Relaxed structures from a DFT study of the aqueous cleavage of the Hf-O bond of Hf(OH)2F-OHf(OH)3 (a cluster model of HfO2) by acid hydrolysis with H3O⁺; 3 further explicit waters, hydrolysis

They can include metastable forms and fragments. Learned potentials proposed many of the starting structures.

The reactants' complex (1 F, 14 H, 2 Hf and 10 O atoms, charge +1, singlet), relaxed in B3LYP-D4 in a continuum of water:
27
pbc="F F F"
O -0.41 1.985 1.159
Hf -0.306 1.378 -0.778
O 1.722 1.32 -0.799
O -0.413 0.385 -2.858
O -0.456 -0.699 -0.239
Hf 0.524 -1.975 1.221
O 0.898 -3.452 -0.069
O -1.156 -2.775 1.941
F 1.769 -2.512 2.693
O 2.366 -0.841 0.501
O -0.711 3.036 -1.779
O 0.244 -0.132 2.529
O -2.591 1.08 -0.833
H -1.118 2.532 1.528
H 2.288 1.601 -1.531
H -0.219 0.928 -3.639
H 0.021 -0.473 -3
H -1.738 -2.477 2.652
H -3.162 1.86 -0.921
H 3.064 -0.657 1.147
H 2.213 0.012 -0.021
H -1.261 3.341 -2.511
H 1.631 -3.56 -0.688
H -0.022 0.734 2.078
H -1.096 -1.211 -0.758
H -3.021 0.489 -0.194
H 0.94 0.084 3.169

The products' complex (1 F, 14 H, 2 Hf and 10 O atoms, charge +1, singlet), relaxed in B3LYP-D4 in a continuum of water:
27
pbc="F F F"
O 1.001 1.924 -0.205
Hf 1.197 1.008 1.589
O 1.805 1.727 3.338
O 3.437 1.107 1.067
O 1.339 -1.005 1.363
Hf -1.676 -1.092 -1.797
O -3.058 -2.463 -1.342
O -2.794 0.016 -3.007
F -0.732 -2.114 -3.219
O 0.2 0.141 -1.941
O -0.811 0.939 1.886
O -0.534 -2.017 -0.104
O -2.186 0.397 -0.224
H 1.627 2.566 -0.571
H 2.447 2.425 3.524
H 3.74 0.797 0.197
H 4.092 0.798 1.714
H -3.513 0.653 -2.919
H -2.616 1.223 -0.495
H 0.5 0.856 -1.292
H 0.999 -0.248 -2.327
H -1.25 0.738 2.724
H -2.992 -3.232 -0.76
H 0.222 -1.624 0.448
H 2.201 -1.438 1.274
H -1.661 0.591 0.628
H -0.982 -2.673 0.451
